Relaxed structures from a DFT study of C on P's site at the intrinsic stacking fault on (111) in GaP (F-43m)

They can include metastable forms, forms that only their symmetry keeps from distorting, and reference structures, such as a clean host or a free molecule. Many lattices were held, and may come from another functional. Learned potentials proposed many of the starting structures, and made any amorphous part.

A periodic cell with the fault and a point defect at one site (1 C, 96 Ga and 95 P atoms, charge -1), relaxed in r2SCAN:
192
Lattice="11.5961 -6.695 0 0 13.3901 0 0 0 25.2799" pbc="T T T"
Ga 9.657 -3.364 -0.001
Ga 3.853 0.016 -0.001
Ga 1.939 3.331 -0.001
Ga 9.682 3.353 -0.001
Ga 7.743 6.711 -0.001
Ga 1.914 10.047 -0.001
Ga 0 0.001 0.314
C -0.001 0.001 2.349
P 9.705 -3.404 2.357
P 5.79 -3.342 2.351
P 3.794 -0.006 2.357
P 7.73 0.001 2.358
P 1.89 3.29 2.357
P 5.805 3.353 2.351
P 9.692 3.414 2.357
P -0.001 6.688 2.351
P 3.865 6.696 2.358
P 7.801 6.689 2.357
P 1.903 10.109 2.357
Ga 1.665 -0.96 3.024
Ga -0.001 1.924 3.024
Ga 9.93 5.735 3.024
Ga 7.736 -4.466 3.114
Ga 9.671 -1.158 3.124
Ga 5.756 -1.101 3.124
Ga 3.859 2.229 3.114
Ga 7.763 2.261 3.124
Ga 1.924 5.537 3.124
Ga 5.839 5.594 3.124
Ga 0 8.934 3.114
Ga 3.832 8.956 3.124
P 1.903 -1.098 5.433
P -0.001 2.198 5.433
P 9.692 5.597 5.433
P 7.736 -4.467 5.493
P 5.791 -1.112 5.494
P 9.663 -1.122 5.494
P 3.858 2.228 5.493
P 7.736 2.236 5.494
P 1.932 5.573 5.494
P 5.803 5.583 5.494
P -0.001 8.935 5.493
P 3.859 8.931 5.494
Ga 3.833 -2.213 6.243
Ga -0.001 4.426 6.243
Ga 7.762 4.483 6.243
Ga 9.68 -5.589 6.275
Ga 7.726 -2.236 6.275
Ga 1.915 1.106 6.275
Ga 5.795 1.122 6.275
Ga 9.669 1.115 6.275
Ga 3.869 4.459 6.275
Ga 1.926 7.81 6.275
Ga 5.8 7.817 6.275
Ga -0.001 11.179 6.275
P 9.664 -5.58 8.65
P 3.854 -2.225 8.628
P 7.728 -2.232 8.649
P 1.931 1.115 8.649
P 5.799 1.118 8.649
P 9.664 1.114 8.649
P 0 4.451 8.629
P 3.867 4.463 8.649
P 7.741 4.47 8.629
P 1.931 7.809 8.649
P 5.797 7.813 8.649
P 0 11.16 8.65
Ga 5.788 -3.342 9.433
Ga 9.664 -3.349 9.44
Ga 0 0 9.446
Ga 3.863 0 9.44
Ga 7.731 0 9.442
Ga 1.932 3.345 9.44
Ga 9.664 3.35 9.44
Ga 5.807 3.353 9.433
Ga 0 6.684 9.433
Ga 3.865 6.695 9.442
Ga 7.733 6.696 9.44
Ga 1.931 10.045 9.44
P 5.795 -3.346 11.82
P 9.664 -3.347 11.825
P 0 0 11.83
P 3.866 0 11.825
P 7.731 0 11.826
P 1.932 3.348 11.825
P 5.801 3.35 11.82
P 9.663 3.348 11.825
P 0 6.692 11.82
P 3.865 6.695 11.826
P 7.73 6.695 11.825
P 1.933 10.043 11.825
Ga 9.662 -5.578 12.625
Ga 3.865 -2.231 12.627
Ga 7.729 -2.232 12.622
Ga 1.933 1.117 12.625
Ga 5.798 1.118 12.622
Ga 9.665 1.115 12.622
Ga 0 4.463 12.627
Ga 3.867 4.463 12.622
Ga 7.731 4.464 12.627
Ga 1.931 7.81 12.622
Ga 5.798 7.813 12.622
Ga 0 11.158 12.625
P 9.664 -5.578 15.006
P 3.867 -2.231 15.009
P 7.731 -2.231 15.004
P 1.934 1.117 15.006
P 5.798 1.117 15.004
P 9.665 1.117 15.004
P 0.001 4.466 15.009
P 3.866 4.464 15.004
P 7.73 4.464 15.009
P 1.933 7.813 15.004
P 5.799 7.812 15.004
P 0.001 11.159 15.006
Ga 5.801 -3.348 15.805
Ga 9.664 -3.347 15.803
Ga 0.001 0.001 15.801
Ga 3.866 0.002 15.803
Ga 7.732 0.001 15.799
Ga 1.934 3.349 15.803
Ga 5.796 3.347 15.805
Ga 9.665 3.349 15.803
Ga 0.001 6.699 15.805
Ga 3.866 6.696 15.799
Ga 7.732 6.697 15.803
Ga 1.933 10.044 15.803
P 5.804 -3.349 18.173
P 9.665 -3.347 18.171
P 0 0.001 18.168
P 3.865 0.001 18.171
P 7.731 0.001 18.166
P 1.932 3.348 18.171
P 5.793 3.346 18.173
P 9.664 3.35 18.171
P 0.001 6.703 18.173
P 3.866 6.697 18.166
P 7.733 6.696 18.171
P 1.933 10.045 18.171
Ga 7.738 -4.465 18.977
Ga 1.932 -1.113 18.969
Ga 5.799 -1.115 18.963
Ga 9.665 -1.114 18.963
Ga 0.001 2.231 18.969
Ga 3.859 2.23 18.977
Ga 7.731 2.233 18.963
Ga 1.933 5.581 18.963
Ga 5.798 5.58 18.963
Ga 9.666 5.582 18.969
Ga 0.001 8.936 18.977
Ga 3.867 8.928 18.963
P 7.747 -4.471 21.346
P 1.93 -1.112 21.334
P 5.799 -1.115 21.327
P 9.665 -1.113 21.327
P 0 2.23 21.334
P 3.85 2.225 21.346
P 7.729 2.234 21.327
P 1.932 5.582 21.327
P 5.798 5.58 21.327
P 9.667 5.583 21.334
P 0 8.947 21.346
P 3.867 8.929 21.327
Ga 3.864 -2.228 22.126
Ga 7.733 -2.231 22.122
Ga 5.796 1.118 22.123
Ga 9.665 1.12 22.123
Ga 0 4.463 22.125
Ga 3.864 4.464 22.123
Ga 7.733 4.467 22.125
Ga 1.932 7.815 22.123
Ga 5.801 7.813 22.123
Ga 9.684 -5.589 22.166
Ga 1.913 1.106 22.166
Ga 0 11.183 22.166
P 9.708 -5.604 24.534
P 3.856 -2.225 24.486
P 7.731 -2.231 24.484
P 1.887 1.091 24.533
P 5.797 1.117 24.484
P 9.664 1.119 24.484
P 0 4.454 24.486
P 3.864 4.464 24.484
P 7.74 4.47 24.486
P 1.932 7.813 24.484
P 5.799 7.813 24.484
P 0 11.212 24.533
Ga 5.79 -3.341 25.266
Ga 7.731 0.002 25.273
Ga 5.806 3.354 25.266
Ga 0 6.687 25.266
Ga 3.865 6.696 25.273

A periodic cell with the fault and a point defect at one site (1 C, 96 Ga and 95 P atoms, charge -1), relaxed in r2SCAN:
192
Lattice="11.5961 -6.695 0 0 13.3901 0 0 0 25.2799" pbc="T T T"
P 9.67 -3.35 2.337
P 5.792 -3.343 2.338
P 0.029 0.018 2.277
P 3.835 0.018 2.277
P 7.724 0.004 2.338
P 1.933 3.313 2.277
P 5.792 3.345 2.337
P 9.67 3.352 2.339
P 0 6.689 2.338
P 3.865 6.688 2.338
P 7.737 6.7 2.339
P 1.933 10.051 2.337
Ga 7.733 -4.455 3.12
Ga 1.933 -1.095 3.119
Ga 5.765 -1.096 3.086
Ga 9.659 -1.119 3.119
Ga 0.017 2.223 3.119
Ga 3.849 2.223 3.119
Ga 7.729 2.239 3.12
Ga 1.933 5.542 3.086
Ga 5.803 5.576 3.12
Ga 9.696 5.599 3.087
Ga 0.007 8.926 3.12
Ga 3.859 8.926 3.119
P 7.73 -4.461 5.495
P 1.933 -1.114 5.495
P 5.788 -1.109 5.472
P 9.662 -1.115 5.494
P 0.001 2.232 5.495
P 3.865 2.232 5.495
P 7.732 2.234 5.495
P 1.933 5.568 5.472
P 5.8 5.58 5.494
P 9.675 5.587 5.473
P 0.001 8.925 5.495
P 3.865 8.926 5.494
Ga 9.666 -5.578 6.28
Ga 3.865 -2.229 6.28
Ga 7.722 -2.225 6.272
Ga 1.933 1.117 6.285
Ga 5.797 1.117 6.279
Ga 9.664 1.117 6.283
Ga 0.001 4.463 6.28
Ga 3.865 4.463 6.279
Ga 7.741 4.47 6.272
Ga 1.933 7.801 6.272
Ga 5.798 7.812 6.283
Ga 0.002 11.161 6.28
P 7.727 -2.229 8.648
P 7.735 4.466 8.648
P 1.933 7.807 8.648
P 9.663 -5.579 8.653
P 3.867 -2.231 8.653
P 1.933 1.116 8.657
P 5.799 1.116 8.653
P 9.664 1.116 8.657
P 0.001 4.465 8.653
P 3.866 4.465 8.653
P 5.798 7.812 8.657
P 0 11.159 8.653
Ga 9.662 -3.346 9.446
Ga 5.8 3.349 9.446
Ga 1.933 10.041 9.446
Ga 5.799 -3.346 9.453
Ga 0 0 9.452
Ga 3.866 0.001 9.451
Ga 7.731 0 9.452
Ga 1.933 3.349 9.451
Ga 9.664 3.349 9.452
Ga 0.001 6.695 9.453
Ga 3.865 6.695 9.452
Ga 7.732 6.695 9.452
P 5.799 -3.346 11.835
P 9.664 -3.347 11.829
P 0 0 11.833
P 3.866 0 11.833
P 7.731 -0.001 11.834
P 1.933 3.348 11.833
P 5.798 3.348 11.83
P 9.663 3.349 11.834
P 0.002 6.695 11.835
P 3.864 6.696 11.834
P 7.731 6.694 11.834
P 1.933 10.043 11.829
Ga 9.664 -5.578 12.635
Ga 3.864 -2.231 12.635
Ga 7.734 -2.233 12.637
Ga 1.933 1.116 12.633
Ga 5.798 1.116 12.635
Ga 9.663 1.116 12.633
Ga 0 4.462 12.635
Ga 3.866 4.463 12.634
Ga 7.729 4.462 12.637
Ga 1.933 7.814 12.637
Ga 5.798 7.811 12.633
Ga 0.001 11.158 12.634
P 9.665 -5.579 15.013
P 3.866 -2.229 15.013
P 7.738 -2.235 15.017
P 1.933 1.116 15.011
P 5.797 1.115 15.013
P 9.664 1.116 15.01
P 0.002 4.463 15.013
P 3.864 4.463 15.013
P 7.725 4.46 15.016
P 1.933 7.819 15.017
P 5.798 7.811 15.01
P 0.001 11.16 15.013
Ga 9.671 -3.351 15.823
Ga 5.8 -3.347 15.808
Ga 0.002 0.001 15.814
Ga 3.864 0.002 15.814
Ga 7.731 -0.001 15.808
Ga 1.933 3.345 15.814
Ga 5.792 3.344 15.821
Ga 9.663 3.348 15.808
Ga 0.001 6.696 15.808
Ga 3.865 6.696 15.808
Ga 7.731 6.695 15.808
Ga 1.933 10.052 15.822
P 9.68 -3.357 18.191
P 5.8 -3.347 18.171
P 0.003 0.002 18.178
P 3.863 0.002 18.179
P 7.731 -0.001 18.171
P 1.933 3.345 18.179
P 5.783 3.339 18.19
P 9.662 3.348 18.171
P 0.001 6.696 18.171
P 3.864 6.696 18.171
P 7.731 6.694 18.171
P 1.933 10.061 18.19
Ga 7.734 -4.464 18.966
Ga 1.933 -1.092 19.01
Ga 5.796 -1.114 18.97
Ga 9.665 -1.118 18.966
Ga 0.02 2.22 19.01
Ga 3.846 2.221 19.01
Ga 7.729 2.232 18.966
Ga 1.933 5.577 18.97
Ga 5.797 5.578 18.966
Ga 9.666 5.581 18.97
Ga 0.001 8.93 18.966
Ga 3.865 8.929 18.966
P 7.732 -4.463 21.328
P 5.789 -1.11 21.33
P 9.664 -1.117 21.328
P 7.73 2.232 21.328
P 1.932 5.569 21.33
P 5.798 5.579 21.328
P 9.673 5.585 21.33
P 0 8.928 21.328
P 3.864 8.928 21.328
P 1.932 -1.063 21.378
P 0.045 2.206 21.378
P 3.821 2.206 21.377
Ga 9.676 -5.564 22.124
Ga 7.723 -2.227 22.11
Ga 11.59 -2.25 22.123
Ga 5.786 1.131 22.123
Ga 9.664 1.116 22.117
Ga 3.872 4.446 22.123
Ga 7.739 4.469 22.11
Ga 1.932 7.802 22.11
Ga 5.798 7.812 22.117
Ga 0.019 11.162 22.124
Ga 3.846 11.163 22.123
Ga 1.933 1.116 22.438
P 9.734 -5.586 24.482
P 3.835 -2.165 24.481
P 7.723 -2.227 24.475
C 1.932 1.116 24.472
P 5.726 1.109 24.481
P 9.664 1.116 24.481
P 0.042 4.405 24.481
P 3.823 4.406 24.481
P 7.737 4.468 24.475
P 1.932 7.803 24.475
P 5.797 7.812 24.481
P 0.028 11.224 24.481
Ga 0.267 0.155 25.148
Ga 3.597 0.156 25.148
Ga 1.933 3.038 25.147
Ga 9.668 -3.35 25.238
Ga 5.764 -3.318 25.248
Ga 7.69 0.015 25.248
Ga 5.792 3.345 25.238
Ga 9.696 3.376 25.248
Ga 0.008 6.652 25.248
Ga 3.857 6.653 25.248
Ga 7.771 6.71 25.248
Ga 1.932 10.049 25.238
